Relaxed structures from a DFT study of a free-standing (001) film of 2 cation layers cut from polar orthorhombic (Pca21) ZrO2; polar axis c, with 2 H2O taken up on each face and 1 × (H⁺ taken off on the positive face and H⁺ added on the negative face) per 27 Å² cell

They can include metastable forms, forms that only their symmetry keeps from distorting, and reference structures, such as a clean host or a free molecule. Many lattices were held, and may come from another functional. Learned potentials proposed many of the starting structures, and made any amorphous part.

A film (8 H, 12 O and 4 Zr atoms), relaxed in r2SCAN+rVV10:
24
Lattice="5.0622 0 0 0 5.2732 0 0 0 21.2" pbc="T T F"
H 2.475 1.253 7.015
O 2.196 1.461 7.912
O 2.895 4.084 7.957
H 3.621 4.752 7.954
H 1.051 2.627 8.056
O 0.441 3.28 8.485
O 4.688 0.7 8.611
Zr 3.72 2.413 9.174
Zr 1.334 5.096 9.15
O 2.284 1.24 10.45
O 2.73 3.844 10.485
O 0.274 4.493 10.941
O 4.698 1.905 11.04
Zr 3.689 0.167 11.702
Zr 1.339 2.837 11.683
O 2.264 4.411 12.926
O 2.714 1.775 12.992
H 1.536 4.971 13.269
H 4.177 2.621 13.36
O 4.947 0.197 13.462
O 0.025 2.963 13.553
H 4.976 3.949 13.753
H 2.341 1.583 13.857
H 4.693 0.774 14.185

A film (8 H, 12 O and 4 Zr atoms), relaxed in r2SCAN+rVV10:
24
Lattice="5.0622 0 0 0 5.2732 0 0 0 20.8" pbc="T T F"
H 2.445 1.311 6.981
O 2.186 1.488 7.89
O 2.895 4.098 7.925
H 3.618 4.767 7.931
H 1.049 2.65 8.088
O 0.444 3.305 8.525
O 4.674 0.723 8.669
Zr 1.351 5.126 9.146
Zr 3.703 2.446 9.176
O 2.292 1.291 10.406
O 2.746 3.917 10.458
O 0.358 4.589 11.001
O 4.672 1.971 11.107
Zr 3.689 0.192 11.647
Zr 1.351 2.87 11.723
O 2.325 1.357 12.952
O 2.787 4.015 12.961
H 4.492 2.965 13.486
O 4.818 0.362 13.611
H 0.575 0.891 13.569
O 0.365 3.196 13.561
H 0.074 4.654 13.713
H 2.65 1.653 13.806
H 2.479 4.317 13.819

A film (8 H, 12 O and 4 Zr atoms), relaxed in r2SCAN+rVV10:
24
Lattice="5.0622 0 0 0 5.2732 0 0 0 21.2" pbc="T T F"
H 2.528 1.203 7.014
O 2.239 1.451 7.898
H 1.059 2.609 8.042
O 2.924 4.098 8.084
H 4.076 5.239 8.185
O 4.725 0.675 8.47
O 0.468 3.244 8.516
Zr 3.687 2.518 9.148
Zr 1.476 5.041 9.137
O 2.324 1.242 10.434
O 2.748 3.843 10.538
O 0.282 4.493 10.917
O 4.727 1.896 11.006
Zr 3.722 0.189 11.712
Zr 1.329 2.839 11.689
O 2.276 4.43 12.932
O 2.729 1.796 12.992
H 1.557 4.992 13.286
H 4.155 2.661 13.359
O 4.97 0.236 13.472
O 0.01 2.997 13.542
H 4.978 3.98 13.757
H 2.366 1.588 13.858
H 4.723 0.826 14.186

A film (8 H, 12 O and 4 Zr atoms), relaxed in r2SCAN+rVV10:
24
Lattice="5.0622 0 0 0 5.2732 0 0 0 20.8" pbc="T T F"
H 2.612 3.896 6.978
O 2.17 1.425 7.921
H 1.446 2.093 7.928
O 2.878 4.085 7.883
H 4.015 5.254 8.084
O 4.615 0.63 8.533
O 0.389 3.323 8.66
Zr 3.713 2.457 9.145
Zr 1.362 5.042 9.17
O 2.329 1.24 10.448
O 2.786 3.904 10.402
O 4.719 1.908 11.005
O 0.406 4.581 11.104
Zr 3.704 0.186 11.664
Zr 1.369 2.798 11.696
O 2.381 1.344 12.936
O 2.861 3.955 12.944
H 4.494 3.241 13.418
O 0.364 2.981 13.547
O 4.756 0.502 13.675
H 0.093 1.439 13.743
H 2.639 1.61 13.822
H 2.562 4.247 13.808
H 0.384 5.104 13.793

A film (8 H, 12 O and 4 Zr atoms), relaxed in r2SCAN+rVV10:
24
Lattice="5.0622 0 0 0 5.2732 0 0 0 21.3" pbc="T T F"
H 2.605 3.916 7.013
O 2.869 4.108 7.917
O 2.165 1.451 7.972
H 1.441 2.122 7.972
H 4.005 5.271 8.096
O 4.615 0.652 8.525
O 0.378 3.336 8.638
Zr 3.722 2.471 9.167
Zr 1.344 5.059 9.19
O 2.757 3.886 10.436
O 2.3 1.234 10.511
O 4.73 1.914 11.009
O 0.32 4.55 11.049
Zr 3.716 0.215 11.743
Zr 1.371 2.823 11.669
O 2.343 4.368 12.943
O 2.651 1.748 13.023
H 3.283 2.352 13.442
H 1.722 4.978 13.373
O 4.892 0.156 13.572
O 0.101 2.978 13.618
H 5.044 4.018 13.755
H 4.364 0.524 14.287
H 0.731 2.639 14.265
